Relaxed surfaces of Sr3Ga2O6 (R-3)

Miller indices refer to the conventional cell with roughly a = 11.4 Å, c = 13.9 Å. A slab's termination, or an adsorbate's site, needn't be the most stable one. Unless it was free, the lattice is the bulk crystal's, which may come from another functional.

A (3-1-21) slab (18 Ga, 54 O and 27 Sr atoms), relaxed in r2SCAN with the first 36 atoms held:
99
Lattice="8.1169 0 0 -0.1244 18.1865 0 0 0 26.0037" pbc="T T F"
O 1.864 10.648 11.059
O 6.539 12.462 11.323
O 3.86 17.025 11.397
Ga 5.983 7.899 11.464
O 7.61 8.716 11.514
Sr 1.909 8.269 11.703
Ga 5.64 17.32 11.845
O 2.105 3.351 11.91
O 4.353 8.568 11.932
Ga 2.071 17.017 11.862
O 6.278 3.454 12.175
O 6.368 15.692 12.226
O 6.404 6.397 12.455
Sr 4.038 1.83 12.584
Sr 8.096 1.83 12.584
Sr 3.976 10.923 12.584
Sr 8.034 10.923 12.584
O 1.547 15.449 12.712
O 1.583 6.154 12.941
O 1.798 0.206 12.992
O 3.599 13.278 13.235
O 5.97 0.308 13.257
Ga 2.311 4.526 13.322
Ga 5.88 4.829 13.305
Sr 6.042 13.577 13.464
O 0.341 13.13 13.653
Ga 1.968 13.947 13.704
O 4.091 4.821 13.77
O 1.412 9.384 13.845
O 6.087 11.198 14.108
Sr 3.996 7.291 14.395
Sr 8.055 7.291 14.395
Sr 7.993 16.384 14.395
O 1.906 3.384 14.681
O 6.58 5.198 14.945
O 3.901 9.762 15.019
O 6.041 0.999 7.931
O 3.912 6.726 7.931
O 7.537 15.922 7.855
Sr 1.765 15.283 8.081
Ga 5.887 15.337 8.057
O 4.165 15.802 8.089
O 2.101 10.579 8.26
Sr 4.246 9.572 8.65
O 6.315 10.789 8.577
Ga 5.476 6.324 8.744
Sr 7.963 0.1 8.827
Ga 2.442 6.116 8.754
O 6.506 4.978 9.016
Sr 4.212 18.134 8.994
Sr 0.079 9.412 9.092
O 2.022 4.469 9.17
O 5.966 13.974 9.236
Sr 6.042 2.679 9.522
O 1.335 7.245 9.53
O 5.906 7.861 9.55
Ga 2.299 11.746 9.636
Ga 5.885 12.15 9.651
O 1.843 13.541 9.654
O 3.681 1.969 10.12
O 0.41 2.238 10.059
Ga 2.117 2.865 10.095
O 4.114 11.85 10.143
O 1.398 16.66 10.143
O 6.379 0.227 10.585
Sr 3.925 14.425 10.743
Sr 0.06 5.236 10.775
Sr 7.995 14.554 10.774
Ga 5.923 0.513 15.084
Sr 1.948 1.088 15.154
O 7.628 1.014 15.473
Ga 2.098 9.716 15.464
Ga 5.747 10.04 15.469
O 4.366 1.305 15.55
O 2.234 14.051 15.608
O 6.436 8.382 15.898
O 5.714 14.088 15.86
Sr 4.198 3.728 16.038
Sr 3.924 12.34 16.048
O 1.727 17.08 16.045
Sr 7.983 12.911 16.233
O 5.892 17.125 16.24
O 1.539 8.158 16.41
Sr 0.001 3.344 16.617
O 1.512 11.037 16.587
Ga 5.073 15.554 16.564
O 3.701 6.147 16.676
Ga 1.948 15.426 16.795
Ga 2.015 6.506 17.031
O 6.175 11.085 16.963
Sr 6.2 6 17.21
O 0.265 15.185 17.434
O 5.998 3.737 17.538
O 0.541 5.695 17.494
Sr 7.902 9.551 17.522
Sr -0.075 17.807 17.548
Sr 3.641 0.135 17.592
O 1.682 1.333 17.643
O 3.645 15.728 17.646
